Relaxed structures from a DFT study of the aqueous equilibrium [Hf(C6H4O2)(OH)2(H2O)2] ⇌ [Hf(C6H4O2)(OH)3(H2O)]⁻ + H⁺; ligand, in any protonation state: catecholate

They can include metastable forms and fragments. Learned potentials proposed many of the starting structures.

A dissolved species (6 C, 12 H, 1 Hf and 7 O atoms, singlet), relaxed in B3LYP-D4 in a continuum of water:
26
pbc="F F F"
Hf -0.945 -1.038 -1.836
O 0.136 0.402 -0.862
C 0.716 1.071 0.133
C 1.478 2.226 -0.122
C 2.094 2.935 0.913
C 1.963 2.503 2.236
C 1.21 1.357 2.514
C 0.596 0.651 1.48
O -0.151 -0.487 1.724
H 1.576 2.554 -1.16
H 2.68 3.829 0.681
H 2.44 3.05 3.053
H 1.091 0.997 3.54
O -2.298 -0.675 0.034
O 0.443 -1.605 -3.192
O -1.947 0.269 -3.004
O 0.198 -2.387 -0.266
O -2.157 -2.651 -2.074
H -2.66 0.005 -3.602
H 1.175 -2.206 -2.999
H -2.796 -3.004 -1.441
H 0.197 -1.912 0.594
H -2.951 -1.36 0.249
H -1.721 -0.58 0.827
H -0.194 -3.259 -0.096
H -0.173 -0.686 2.675

A dissolved species (6 C, 10 H, 1 Hf and 6 O atoms, singlet), relaxed in B3LYP-D4 in a continuum of water:
23
pbc="F F F"
Hf 0.727 -1.657 0.148
O -0.394 -0.298 -1.019
C -0.904 0.77 -0.375
C -1.627 1.8 -0.98
C -2.111 2.863 -0.198
C -1.871 2.895 1.179
C -1.142 1.863 1.797
C -0.659 0.805 1.026
O 0.058 -0.233 1.511
H -1.809 1.766 -2.058
H -2.676 3.669 -0.674
H -2.247 3.725 1.782
H -0.946 1.879 2.872
O -0.568 -3.163 0.413
O 1.289 -2.665 -1.81
O 2.409 -0.27 -0.632
O 2.172 -2.312 1.381
H 3.335 -0.562 -0.632
H -1.482 -3.18 0.098
H 1.165 -3.623 -1.912
H 2.906 -1.871 1.827
H 2.273 0.228 -1.455
H 2.101 -2.429 -2.289

A dissolved species (6 C, 14 H, 1 Hf and 8 O atoms, singlet), relaxed in B3LYP-D4 in a continuum of water:
29
pbc="F F F"
Hf 0.485 1.342 0.05
O -1.256 0.1 0.02
C -1.112 -1.225 0.185
C -2.167 -2.14 0.226
C -1.899 -3.51 0.399
C -0.581 -3.957 0.53
C 0.487 -3.043 0.491
C 0.232 -1.677 0.319
O 1.171 -0.724 0.266
H -3.194 -1.778 0.122
H -2.727 -4.223 0.431
H -0.374 -5.022 0.665
H 1.521 -3.385 0.593
O -0.449 2.853 1.113
O 1.317 3.211 -1.198
O -1.11 2.178 -1.549
O 1.122 0.587 -2.053
O 2.459 1.673 0.56
O 0.388 0.799 2.373
H 2.912 0.972 1.046
H 2.177 3.425 -0.799
H -0.329 1.301 2.795
H -1.773 1.464 -1.541
H 1.571 1.209 -2.648
H -0.774 3.596 0.587
H 0.233 -0.133 2.595
H 0.79 4.025 -1.151
H 1.707 -0.183 -1.952
H -0.825 2.264 -2.473

A dissolved species (6 C, 8 H, 1 Hf and 5 O atoms, singlet), relaxed in B3LYP-D4 in a continuum of water:
20
pbc="F F F"
Hf -1.812 0.621 0.866
O 0.185 1.189 0.96
C 1.084 0.497 0.216
C 2.453 0.755 0.165
C 3.272 -0.047 -0.65
C 2.723 -1.091 -1.4
C 1.342 -1.355 -1.351
C 0.524 -0.563 -0.546
O -0.816 -0.713 -0.409
H 2.872 1.574 0.755
H 4.346 0.151 -0.693
H 3.367 -1.709 -2.03
H 0.903 -2.17 -1.933
O -2.189 0.44 2.807
O -2.639 2.32 0.257
O -3.472 -0.774 0.264
H -2.475 2.794 -0.571
H -4.396 -0.546 0.464
H -1.806 -0.179 3.444
H -3.465 -1.193 -0.614

A dissolved species (6 C, 14 H, 1 Hf and 8 O atoms, singlet), relaxed in B3LYP-D4 in a continuum of water:
29
pbc="F F F"
Hf -1.362 0.649 1.175
O 1.602 -1.331 0.873
C 1.646 -1.209 -0.464
C 2.701 -1.769 -1.208
C 2.775 -1.644 -2.601
C 1.779 -0.946 -3.289
C 0.715 -0.38 -2.573
C 0.627 -0.499 -1.178
O -0.412 0.049 -0.521
H 3.477 -2.312 -0.66
H 3.612 -2.092 -3.142
H 1.822 -0.838 -4.376
H -0.075 0.169 -3.092
O -0.687 -1.38 1.922
O 0.839 0.855 1.91
O -1.626 1.411 3.054
O -3.138 -0.354 1.15
O -2.868 1.867 -0.054
O -0.505 2.793 0.696
H -1.247 -2.121 1.644
H 0.247 -1.524 1.483
H 0.944 0.841 2.874
H 1.322 0.027 1.54
H -2.492 1.286 3.467
H -3.306 -1.09 1.754
H -2.636 2.308 -0.888
H -3.661 1.331 -0.228
H -0.528 3.134 -0.213
H 0.435 2.77 0.945

A dissolved species (6 C, 12 H, 1 Hf and 7 O atoms, singlet), relaxed in B3LYP-D4 in a continuum of water:
26
pbc="F F F"
Hf 0.296 -1.011 -1.685
O -1.957 1.141 0.387
C -1.242 0.731 1.471
C -1.42 1.414 2.68
C -0.731 1.029 3.834
C 0.151 -0.055 3.786
C 0.335 -0.745 2.584
C -0.352 -0.374 1.417
O -0.181 -1.058 0.275
H -2.113 2.26 2.697
H -0.887 1.578 4.766
H 0.698 -0.365 4.68
H 1.018 -1.597 2.526
O 1.324 1.047 -1.145
O -0.509 -2.779 -2.216
O 2.222 -1.634 -1.662
O 0.811 -0.432 -3.85
O -1.287 0.255 -2.056
H 0.37 0.324 -4.27
H 0.841 1.865 -1.339
H 3.043 -1.208 -1.94
H -1.46 -2.943 -2.281
H -1.299 1.008 -2.662
H 1.747 -0.387 -4.108
H -1.663 0.735 -0.476
H 2.243 1.202 -1.414

A dissolved species (6 C, 14 H, 1 Hf and 8 O atoms, singlet), relaxed in B3LYP-D4 in a continuum of water:
29
pbc="F F F"
Hf 1.536 1.48 0.083
O 0.678 -0.323 -0.375
C -0.203 -1.319 -0.391
C 0.214 -2.661 -0.323
C -0.705 -3.713 -0.36
C -2.074 -3.446 -0.465
C -2.514 -2.119 -0.529
C -1.594 -1.072 -0.492
O -1.997 0.25 -0.541
H 1.286 -2.858 -0.245
H -0.348 -4.745 -0.307
H -2.801 -4.261 -0.495
H -3.579 -1.883 -0.609
O 2.411 1.87 -1.746
O 1.671 3.387 0.788
O -0.237 2.251 -1.357
O -0.53 1.605 1.379
O 1.721 0.661 2.301
O 3.472 0.855 0.45
H 4.056 0.976 -0.311
H -1.255 1.188 0.867
H 1.078 3.825 1.411
H 2.398 -0.024 2.422
H 1.789 2.218 -2.4
H -0.976 1.61 -1.274
H -2.961 0.313 -0.64
H 0.896 0.317 2.679
H -0.604 3.111 -1.097
H -0.83 2.506 1.574

A dissolved species with 12 outer waters (6 C, 34 H, 1 Hf and 18 O atoms, singlet), relaxed in B3LYP-D4 in a continuum of water:
59
pbc="F F F"
Hf -0.627 -0.648 -0.288
O -1.916 0.704 -1.278
C -2.512 1.662 -0.531
C -3.349 2.661 -1.03
C -3.906 3.6 -0.145
C -3.627 3.537 1.223
C -2.786 2.532 1.731
C -2.231 1.597 0.857
O -1.409 0.589 1.226
H -3.562 2.703 -2.101
H -4.562 4.383 -0.534
H -4.063 4.27 1.906
H -2.561 2.472 2.799
O -1.801 -2.28 -0.12
O 0.062 -1.389 -2.247
O 0.998 0.863 -0.727
O 0.763 -1.371 1.047
H 1.899 0.437 -0.819
H -2.69 -2.396 -0.482
H 0.106 -2.381 -2.409
H 1.409 -0.748 1.412
H 0.889 1.432 -1.544
H 0.827 -0.98 -2.732
O 0.17 -4.001 -2.606
H 1.045 -4.325 -2.871
H 0.022 -4.347 -1.688
O 0.025 -2.131 3.562
H 0.281 -1.988 2.615
H 0.775 -2.601 3.956
O 2.219 -0.277 -3.476
H 2.656 -0.739 -4.206
H 2.857 -0.272 -2.728
O -0.088 0.696 3.559
H 0.034 -0.259 3.756
H -0.647 0.684 2.736
O -0.461 -4.633 -0.034
H -0.971 -3.782 0.022
H 0.309 -4.5 0.54
O 0.89 2.145 -3.069
H 1.444 1.423 -3.433
H -0.011 1.949 -3.426
O -1.647 1.395 -3.864
H -1.578 0.596 -4.408
H -1.818 1.069 -2.942
O 3.399 -0.341 -0.983
H 3.844 0.05 -0.189
H 3.215 -1.282 -0.747
O 4.319 0.82 1.322
H 4.573 0.165 1.989
H 3.439 1.167 1.621
O 1.841 1.845 1.858
H 1.255 1.425 2.527
H 1.428 1.629 0.998
O 2.606 -2.901 -0.254
H 2.18 -3.322 -1.016
H 1.865 -2.455 0.231
O -1.491 2.023 5.52
H -1.005 1.536 4.809
H -2.325 2.288 5.105

A dissolved species with 12 outer waters (6 C, 34 H, 1 Hf and 18 O atoms, singlet), relaxed in B3LYP-D4 in a continuum of water:
59
pbc="F F F"
Hf -1.086 -1.132 0.485
O -1.589 0.444 -0.885
C -2.404 1.41 -0.415
C -2.79 2.543 -1.134
C -3.628 3.498 -0.529
C -4.079 3.314 0.783
C -3.702 2.172 1.508
C -2.867 1.224 0.915
O -2.443 0.096 1.525
H -2.434 2.68 -2.157
H -3.927 4.385 -1.092
H -4.73 4.06 1.248
H -4.047 2.015 2.533
O -2.459 -2.538 -0.054
O 0.244 -1.928 -1.028
O 0.604 0.232 1.018
O -0.498 -2.122 2.177
H 1.495 -0.156 1.251
H -3.303 -2.5 0.435
H 0.433 -2.921 -1.059
H -0.042 -1.675 2.903
H 0.753 1.123 0.594
H 0.987 -1.424 -1.496
O 1.014 2.605 -0.14
H 0.371 3.274 0.199
H 0.737 2.39 -1.061
O 0.242 1.482 -2.514
H -0.509 1.054 -2.015
H -0.147 1.894 -3.299
O 2.059 -0.566 -2.305
H 1.511 0.231 -2.489
H 2.805 -0.254 -1.736
O -2.097 -4.812 -1.422
H -2.292 -3.984 -0.899
H -2.537 -5.528 -0.941
O 4.104 0.267 -0.67
H 4.049 1.243 -0.518
H 5.021 0.078 -0.977
O -0.777 4.445 0.858
H -1.669 4.223 0.533
H -0.844 4.363 1.822
O 2.973 -0.876 1.495
H 3.42 -0.573 2.299
H 3.494 -0.491 0.742
O 0.6 -4.518 -0.97
H 0.687 -4.604 0.012
H -0.339 -4.764 -1.157
O 0.777 -4.479 1.774
H 0.261 -5.168 2.219
H 0.289 -3.63 1.955
O 3.716 2.94 -0.214
H 4.028 3.214 0.662
H 2.729 2.908 -0.138
O -4.603 -1.651 1.776
H -3.872 -0.993 1.819
H -4.559 -2.122 2.621
O 6.648 -0.372 -1.55
H 7.341 -0.109 -0.924
H 6.882 0.086 -2.374

A dissolved species with 12 outer waters (6 C, 36 H, 1 Hf and 19 O atoms, singlet), relaxed in B3LYP-D4 in a continuum of water:
62
pbc="F F F"
Hf 0.399 -0.864 -0.181
O -2.053 1.056 1.966
C -1.292 0.726 3.051
C -1.582 1.336 4.275
C -0.839 1.029 5.42
C 0.205 0.101 5.34
C 0.497 -0.514 4.119
C -0.24 -0.219 2.961
O 0.04 -0.821 1.798
H -2.401 2.059 4.314
H -1.078 1.516 6.368
H 0.793 -0.147 6.227
H 1.307 -1.244 4.039
O 1.351 1.197 0.005
O -0.38 -2.724 -0.601
O 2.313 -1.539 -0.168
O 0.54 -0.384 -2.368
O -1.426 0.164 -0.396
H 0.081 0.458 -2.639
H 0.785 1.993 -0.18
H 3.142 -1.096 0.105
H -1.342 -2.833 -0.523
H -1.615 0.795 -1.105
H 1.426 -0.397 -2.816
H -1.735 0.669 1.088
H 2.169 1.317 -0.542
O -4.675 0.394 1.115
H -4.384 -0.402 0.614
H -3.874 0.638 1.622
O -0.84 1.864 -2.823
H -0.559 2.532 -2.15
H -0.859 2.324 -3.675
O 3.082 -2.964 -2.327
H 2.828 -2.505 -1.481
H 2.227 -3.345 -2.635
O 3.015 -0.518 -3.424
H 3.156 -1.466 -3.142
H 3.153 -0.486 -4.383
O 3.584 1.378 -1.536
H 3.889 2.219 -1.906
H 3.456 0.764 -2.3
O -4.397 2.442 -0.731
H -3.983 2.053 -1.517
H -4.547 1.677 -0.12
O 4.686 -0.143 0.47
H 5.479 -0.61 0.167
H 4.459 0.476 -0.262
O 0.493 -3.839 -2.939
H 0.14 -3.309 -3.669
H 0.118 -3.423 -2.119
O -2.37 3.566 0.807
H -2.233 2.785 1.386
H -3.1 3.269 0.212
O -0.138 3.354 -0.655
H 0.328 4.203 -0.673
H -0.964 3.496 -0.11
O -3.409 -1.67 -0.31
H -2.672 -1.008 -0.414
H -3.745 -1.817 -1.206
O 1.082 -4.824 0.42
H 0.544 -4.071 0.075
H 1.967 -4.667 0.06

A dissolved species with 12 outer waters (6 C, 36 H, 1 Hf and 19 O atoms, singlet), relaxed in B3LYP-D4 in a continuum of water:
62
pbc="F F F"
Hf 0.434 -0.984 0.05
O -2.566 0.55 1.74
C -1.844 0.433 2.894
C -2.25 1.165 4.015
C -1.563 1.056 5.229
C -0.455 0.207 5.324
C -0.044 -0.528 4.207
C -0.724 -0.434 2.983
O -0.328 -1.155 1.919
H -3.117 1.823 3.918
H -1.894 1.635 6.094
H 0.092 0.114 6.265
H 0.817 -1.199 4.264
O 1.304 0.982 0.805
O -0.216 -2.739 -0.742
O 2.366 -1.652 0.331
O 1.098 -0.219 -1.94
O -1.252 0.159 -0.456
H 0.721 0.642 -2.3
H 0.736 1.789 0.913
H 2.848 -1.46 1.147
H -1.043 -2.842 -1.27
H -1.122 1.053 -0.802
H 2.081 -0.21 -2.054
H -2.031 0.3 0.921
H 2.138 1.295 0.373
O 3.7 -2.673 -3.522
H 4.452 -3.283 -3.499
H 2.955 -3.166 -3.092
O -2.589 2.447 -2.269
H -2.966 1.547 -2.328
H -2.686 2.686 -1.321
O -2.486 -3.014 -2.306
H -2.888 -2.114 -2.247
H -3.135 -3.607 -1.898
O 0.131 2.061 -2.879
H -0.825 2.214 -2.691
H 0.612 2.736 -2.34
O -2.718 3.014 0.509
H -3.348 3.658 0.866
H -2.835 2.193 1.042
O -3.332 -0.393 -2.004
H -4.133 -0.378 -1.459
H -2.577 -0.244 -1.365
O 3.507 1.864 -0.552
H 3.754 1.075 -1.085
H 4.302 2.112 -0.057
O 1.553 3.773 -1.256
H 0.988 3.717 -0.453
H 2.303 3.171 -1.061
O -0.057 3.306 0.991
H 0.076 3.785 1.823
H -1.036 3.28 0.845
O 1.642 -4.008 -2.296
H 0.979 -3.518 -1.742
H 1.111 -4.525 -2.92
O 3.78 -0.609 -1.722
H 3.885 -1.309 -2.412
H 3.397 -1.08 -0.935
O -0.067 -4.875 0.964
H 0.483 -5.521 0.498
H -0.119 -4.103 0.346

A dissolved species (6 C, 9 H, 1 Hf and 6 O atoms, charge -1, singlet), relaxed in B3LYP-D4 in a continuum of water:
22
pbc="F F F"
Hf 1.545 -0.688 -1.223
O 1.212 0.512 0.508
C -0.054 0.87 0.784
C -0.443 1.63 1.89
C -1.801 1.947 2.082
C -2.762 1.506 1.169
C -2.381 0.74 0.052
C -1.035 0.42 -0.149
O -0.566 -0.3 -1.181
H 0.317 1.971 2.598
H -2.099 2.541 2.95
H -3.817 1.752 1.32
H -3.126 0.391 -0.668
O 3.351 -1.367 -0.547
O 2.242 0.833 -2.378
O 1.2 -1.944 -2.796
O 0.794 -2.446 0.21
H 3.504 -1.879 0.258
H 0.342 -2.223 -3.14
H 1.263 -3.293 0.135
H 2.463 1.688 -1.984
H -0.148 -2.661 0.109

A dissolved species (6 C, 11 H, 1 Hf and 7 O atoms, charge -1, singlet), relaxed in B3LYP-D4 in a continuum of water:
25
pbc="F F F"
Hf -0.269 -1.481 1.785
O -0.872 -0.274 0.211
C -0.634 0.614 -0.756
C -1.569 0.818 -1.788
C -1.331 1.728 -2.823
C -0.14 2.46 -2.847
C 0.799 2.28 -1.824
C 0.566 1.379 -0.781
O 1.532 1.218 0.177
H -2.493 0.234 -1.761
H -2.078 1.859 -3.61
H 0.06 3.171 -3.652
H 1.734 2.846 -1.818
O -1.99 -1.386 2.861
O -0.668 -3.189 0.682
O 0.75 -2.505 3.228
O 1.81 -1.57 0.549
O 0.635 0.35 2.426
H 1.145 0.95 1.084
H -2.858 -1.295 2.445
H -0.914 -3.138 -0.251
H 1.702 -2.549 3.381
H 1.988 -0.669 0.205
H 1.775 -2.149 -0.229
H 1.32 0.297 3.107

A dissolved species (6 C, 7 H, 1 Hf and 5 O atoms, charge -1, singlet), relaxed in B3LYP-D4 in a continuum of water:
19
pbc="F F F"
Hf 2.199 0.706 0.472
O 0.274 0.386 1.328
C -0.715 -0.067 0.534
C -2.022 -0.335 0.945
C -2.96 -0.809 0.01
C -2.591 -1.009 -1.323
C -1.277 -0.74 -1.746
C -0.339 -0.271 -0.824
O 0.948 0.02 -1.108
H -2.301 -0.176 1.99
H -3.983 -1.02 0.333
H -3.325 -1.378 -2.045
H -0.978 -0.895 -2.786
O 2.295 2.631 1.081
O 3.132 -0.531 1.77
O 3.675 0.796 -0.911
H 1.607 3.043 1.623
H 2.677 -0.953 2.512
H 3.686 0.601 -1.856

A dissolved species (6 C, 11 H, 1 Hf and 7 O atoms, charge -1, singlet), relaxed in B3LYP-D4 in a continuum of water:
25
pbc="F F F"
Hf 0.927 1.167 -0.428
O -1.126 0.69 -0.769
C -1.607 -0.47 -0.289
C -2.926 -0.907 -0.441
C -3.321 -2.143 0.102
C -2.399 -2.934 0.793
C -1.07 -2.502 0.952
C -0.668 -1.275 0.415
O 0.567 -0.763 0.505
H -3.638 -0.279 -0.984
H -4.354 -2.48 -0.019
H -2.708 -3.895 1.215
H -0.342 -3.114 1.491
O 0.284 2.827 -1.497
O 2.937 0.295 0.569
O 0.736 2.09 1.426
O 1.737 0.228 -2.091
O 2.781 2.693 -0.703
H -0.64 2.815 -1.779
H 0.952 1.627 2.246
H 2.598 -0.489 1.037
H 3.193 2.997 0.122
H 2.355 -0.512 -2.024
H 3.353 0.848 1.25
H 2.379 3.486 -1.098

A dissolved species (6 C, 9 H, 1 Hf and 6 O atoms, charge -1, singlet), relaxed in B3LYP-D4 in a continuum of water:
22
pbc="F F F"
Hf -0.192 -0.575 2.047
O 0.024 -1.377 0.081
C 0.356 -0.525 -0.903
C 0.485 -0.877 -2.25
C 0.837 0.099 -3.2
C 1.058 1.421 -2.803
C 0.929 1.786 -1.451
C 0.581 0.824 -0.497
O 0.434 1.067 0.816
H 0.31 -1.914 -2.55
H 0.937 -0.182 -4.252
H 1.33 2.178 -3.543
H 1.099 2.818 -1.13
O -0.433 0.775 3.559
O -2.299 0.182 1.208
O -1.373 -2.116 2.684
O 1.578 -1.301 2.736
H -0.344 1.734 3.496
H -2.232 0.796 0.458
H -2.914 -0.512 0.92
H -2.249 -2.357 2.356
H 2.08 -1.944 2.217

A dissolved species (6 C, 11 H, 1 Hf and 7 O atoms, charge -1, singlet), relaxed in B3LYP-D4 in a continuum of water:
25
pbc="F F F"
Hf 1.052 0.034 -1.978
O 1.085 0.38 1.624
C -0.283 0.387 1.7
C -0.881 0.365 2.964
C -2.274 0.335 3.103
C -3.079 0.33 1.96
C -2.489 0.345 0.692
C -1.091 0.364 0.529
O -0.548 0.354 -0.689
H -0.231 0.376 3.843
H -2.721 0.321 4.1
H -4.168 0.312 2.051
H -3.107 0.332 -0.21
O 2.068 1.285 -0.591
O 0.274 -1.65 -2.864
O 2.93 -0.243 -2.798
O 1.677 -1.612 -0.316
O 0.331 1.378 -3.32
H 0.471 -2.563 -2.618
H 3.032 -0.906 -3.496
H 1.114 -2.402 -0.317
H 0.812 1.586 -4.133
H 3.035 1.274 -0.578
H 1.439 0.818 0.776
H 1.553 -1.201 0.565

A dissolved species (6 C, 7 H, 1 Hf and 5 O atoms, charge -1, singlet), relaxed in B3LYP-D4 in a continuum of water:
19
pbc="F F F"
Hf 0.615 -1.48 -1.568
O -1.078 -0.871 -0.429
C -0.934 0.141 0.448
C -1.947 0.655 1.26
C -1.663 1.719 2.135
C -0.376 2.261 2.194
C 0.651 1.749 1.38
C 0.377 0.693 0.508
O 1.276 0.121 -0.32
H -2.951 0.224 1.206
H -2.457 2.122 2.77
H -0.16 3.089 2.876
H 1.66 2.167 1.418
O 0.38 -3.394 -0.949
O 2.529 -1.588 -2.197
O -0.316 -1.111 -3.324
H 0.962 -4.103 -1.257
H 3.332 -1.102 -1.972
H 0.099 -1.293 -4.179

A dissolved species (6 C, 9 H, 1 Hf and 6 O atoms, charge -1, singlet), relaxed in B3LYP-D4 in a continuum of water:
22
pbc="F F F"
Hf 0.005 -2.101 -1.304
O -0.737 -0.285 -0.632
C -0.446 0.802 0.089
C -0.347 2.07 -0.509
C -0.056 3.212 0.246
C 0.143 3.1 1.625
C 0.054 1.845 2.238
C -0.232 0.698 1.491
O -0.318 -0.498 2.139
H -0.512 2.14 -1.588
H 0.013 4.186 -0.247
H 0.369 3.983 2.227
H 0.211 1.737 3.315
O -1.44 -2.354 -2.705
O 0.919 -3.869 -1.748
O -0.38 -2.695 0.641
O 1.728 -1.111 -1.795
H 1.724 -0.15 -1.676
H -2.112 -1.674 -2.856
H 0.021 -3.507 0.982
H 1.759 -4.243 -1.454
H -0.367 -1.285 1.523

A dissolved species with 12 outer waters (6 C, 33 H, 1 Hf and 18 O atoms, charge -1, singlet), relaxed in B3LYP-D4 in a continuum of water:
58
pbc="F F F"
Hf 0.155 -0.214 -0.074
O -0.5 0.561 1.841
C -1.747 1.082 1.895
C -2.285 1.712 3.019
C -3.595 2.218 2.974
C -4.359 2.092 1.81
C -3.825 1.46 0.676
C -2.523 0.957 0.714
O -1.924 0.321 -0.319
H -1.677 1.803 3.923
H -4.013 2.711 3.855
H -5.378 2.486 1.779
H -4.413 1.353 -0.24
O 1.925 -0.755 0.782
O 0.692 1.618 -0.771
O 0.297 -1.191 -1.879
O -0.726 -2.257 0.654
H 2.225 -0.524 1.689
H -0.461 -1.431 -2.452
H -0.179 -2.969 0.236
H 1.509 2.065 -0.474
H -1.618 -2.364 0.233
O 3.866 0.217 -0.955
H 3.418 0.12 -1.825
H 3.227 -0.189 -0.321
O 3.175 2.607 0.176
H 3.562 1.82 -0.286
H 3.562 3.388 -0.245
O 0.101 -1.018 3.958
H -0.009 -1.933 3.659
H -0.161 -0.466 3.175
O 0.864 -3.787 -1
H 0.749 -2.924 -1.463
H 1.737 -3.691 -0.553
O -3.092 -2.102 -0.75
H -2.836 -1.155 -0.632
H -2.84 -2.265 -1.681
O -2.322 0.937 -2.975
H -1.44 1.306 -3.219
H -2.251 0.791 -2.001
O 0.258 1.967 -3.392
H 0.425 1.909 -2.41
H 0.884 1.31 -3.748
O 1.567 2.337 2.528
H 2.094 2.48 1.715
H 0.805 1.781 2.244
O 2.687 -0.068 3.417
H 1.862 -0.484 3.753
H 2.409 0.856 3.223
O -2.03 -1.737 -3.373
H -2.038 -2.024 -4.298
H -2.211 -0.761 -3.383
O 2.325 -0.166 -3.303
H 1.571 -0.607 -2.818
H 2.66 -0.833 -3.92
O 3.16 -3.138 0.413
H 3.941 -2.965 -0.133
H 2.741 -2.246 0.551

A dissolved species with 12 outer waters (6 C, 33 H, 1 Hf and 18 O atoms, charge -1, singlet), relaxed in B3LYP-D4 in a continuum of water:
58
pbc="F F F"
Hf 0.332 -0.11 0.369
O 0.043 0.796 2.269
C -1.199 1.201 2.606
C -1.524 1.853 3.797
C -2.856 2.232 4.04
C -3.852 1.958 3.098
C -3.532 1.302 1.897
C -2.21 0.927 1.647
O -1.795 0.293 0.529
H -0.738 2.059 4.527
H -3.109 2.742 4.973
H -4.886 2.252 3.293
H -4.301 1.082 1.153
O 2.247 -0.783 0.795
O 0.943 1.594 -0.582
O -0.1 -1.002 -1.411
O -0.251 -2.148 1.304
H 2.381 -1.539 1.384
H -0.981 -1.327 -1.654
H 0.32 -2.894 0.97
H 1.089 2.443 -0.106
H -1.171 -2.368 1.01
O 2.812 1.238 -2.528
H 2.151 1.408 -1.805
H 3.494 1.915 -2.408
O -0.671 2.231 -2.709
H -0.079 1.999 -1.947
H -0.191 1.925 -3.493
O 2.1 2.453 2.957
H 1.351 1.825 2.802
H 2.865 2.013 2.519
O 4.039 1.127 1.461
H 3.42 0.392 1.204
H 4.765 0.692 1.931
O -2.899 0.688 -1.987
H -2.611 0.552 -1.053
H -2.164 1.225 -2.359
O -0.573 -2.885 -4.206
H 0.221 -3.004 -3.639
H -0.71 -3.745 -4.632
O 1.472 -2.947 -2.222
H 2.348 -2.501 -2.202
H 0.868 -2.212 -1.898
O -2.822 -2.239 0.306
H -2.626 -1.275 0.387
H -2.772 -2.382 -0.664
O 1.324 -4.08 0.272
H 1.409 -3.773 -0.667
H 0.905 -4.952 0.22
O 3.637 -1.262 -1.58
H 3.433 -0.402 -2.016
H 3.195 -1.16 -0.704
O 1.285 3.971 0.835
H 2.022 4.512 0.515
H 1.627 3.526 1.654
O -2.688 -2.055 -2.523
H -2.783 -1.075 -2.548
H -2.004 -2.305 -3.183

A dissolved species with 12 outer waters (6 C, 35 H, 1 Hf and 19 O atoms, charge -1, singlet), relaxed in B3LYP-D4 in a continuum of water:
61
pbc="F F F"
Hf -0.203 0.642 -0.094
O -2.309 0.282 -0.213
C -2.838 -0.772 0.437
C -4.197 -1.098 0.452
C -4.629 -2.235 1.157
C -3.709 -3.036 1.839
C -2.341 -2.712 1.831
C -1.91 -1.583 1.131
O -0.628 -1.168 1.06
H -4.908 -0.465 -0.085
H -5.692 -2.49 1.168
H -4.05 -3.92 2.385
H -1.611 -3.329 2.361
O -0.911 2.174 -1.367
O 1.863 -0.139 0.678
O -0.335 1.702 1.738
O 0.362 -0.497 -1.739
O 1.53 2.222 -0.394
H -1.86 2.112 -1.541
H -1.03 1.398 2.34
H 1.899 -1.118 0.789
H 2.211 2.255 0.295
H 0.821 -1.362 -1.707
H 2.084 0.248 1.56
H 1.237 3.155 -0.551
O 0.183 4.521 -0.932
H -0.392 3.744 -1.195
H 0.382 5.005 -1.746
O 1.882 1.163 3.069
H 2.413 1.92 3.354
H 1.055 1.53 2.638
O 1.767 -3.38 3.645
H 1.258 -2.537 3.77
H 2.653 -3.193 3.99
O -0.089 4.415 1.905
H 0.012 4.662 0.967
H -0.19 3.43 1.868
O 0.18 2.448 -3.886
H -0.229 2.392 -2.985
H 1.056 2.039 -3.749
O 4.109 -1.246 -2.403
H 4.65 -1.052 -1.623
H 3.587 -0.421 -2.563
O -3.383 0.221 -2.791
H -3.043 0.265 -1.869
H -2.57 0.073 -3.325
O 2.41 0.886 -2.852
H 1.636 0.356 -2.512
H 2.529 1.533 -2.134
O -0.936 -0.193 -4.096
H -0.472 -0.391 -3.239
H -0.64 0.724 -4.277
O 0.279 -1.091 3.699
H 0.893 -0.332 3.723
H -0.042 -1.097 2.766
O 1.447 -2.857 0.934
H 0.568 -2.404 1.007
H 1.658 -3.157 1.847
O 1.918 -2.881 -1.78
H 2.74 -2.368 -1.95
H 1.877 -2.995 -0.806

A dissolved species with 12 outer waters (6 C, 35 H, 1 Hf and 19 O atoms, charge -1, singlet), relaxed in B3LYP-D4 in a continuum of water:
61
pbc="F F F"
Hf -0.048 0.648 0.756
O -1.933 -0.06 -0.015
C -2.431 -1.229 0.432
C -3.646 -1.785 0.023
C -4.054 -3.023 0.548
C -3.253 -3.698 1.474
C -2.032 -3.142 1.892
C -1.625 -1.911 1.373
O -0.484 -1.278 1.712
H -4.266 -1.25 -0.701
H -5.005 -3.457 0.227
H -3.575 -4.661 1.878
H -1.398 -3.656 2.618
O -0.74 2.156 -0.545
O 1.735 0.027 2.163
O -0.706 1.595 2.49
O 1.147 -0.363 -0.65
O 1.58 2.314 0.637
H -1.647 1.982 -0.833
H -0.864 0.994 3.24
H 2.121 -0.858 2.002
H 2.246 2.38 1.361
H 1.823 -0.96 -0.297
H 2.436 0.645 2.46
H 1.216 3.222 0.513
O 2.493 0.988 -2.603
H 1.879 1.747 -2.748
H 2.054 0.498 -1.861
O 1.819 -2.727 1.586
H 1.876 -3.099 0.678
H 0.913 -2.336 1.634
O 0.46 2.866 -2.908
H -0.041 2.342 -3.571
H 0.038 2.624 -2.045
O -2.035 -0.49 -2.741
H -1.318 -1.164 -2.727
H -2.053 -0.178 -1.805
O 0.274 -2.062 -2.501
H 0.538 -1.396 -1.803
H 0.696 -1.705 -3.317
O 1.397 -0.58 -4.621
H 1.893 -0.04 -3.958
H 0.595 -0.04 -4.788
O 3.081 2.263 2.903
H 3.919 2.71 3.093
H 2.361 2.748 3.39
O 0.812 3.375 3.797
H 0.219 2.732 3.306
H 0.567 3.284 4.73
O -0.892 1.09 -4.6
H -1.401 0.564 -3.924
H -1.527 1.322 -5.294
O -0.69 -0.76 4.378
H -0.533 -1.021 3.436
H 0.197 -0.646 4.748
O 1.834 -3.835 -1.021
H 1.3 -3.266 -1.627
H 2.716 -3.865 -1.423
O 0.067 4.573 0.194
H -0.414 3.772 -0.152
H 0.313 5.079 -0.595

A dissolved species (6 C, 12 H, 1 Hf and 7 O atoms, singlet), relaxed in B3LYP-D4 in a continuum of water:
26
pbc="F F F"
Hf -1.481 0.946 1.582
O -0.081 -1.713 -0.567
C 0.925 -0.906 -1.067
C 1.83 -1.373 -2.018
C 2.837 -0.532 -2.507
C 2.928 0.78 -2.033
C 2.018 1.246 -1.079
C 0.997 0.42 -0.575
O 0.132 0.877 0.329
H 1.737 -2.403 -2.373
H 3.542 -0.906 -3.253
H 3.709 1.448 -2.405
H 2.078 2.27 -0.703
O -0.543 1.804 3.155
O -2.364 2.602 0.83
O -3.082 0.294 2.651
O -2.402 -0.269 -0.217
O -0.639 -1.182 2.079
H -2.617 2.72 -0.096
H 0.342 2.189 3.088
H -0.362 -1.61 1.237
H -3.207 -0.773 -0.02
H -3.284 -0.61 2.924
H -0.038 -2.599 -0.961
H -1.243 -1.802 2.518
H -1.731 -0.92 -0.522
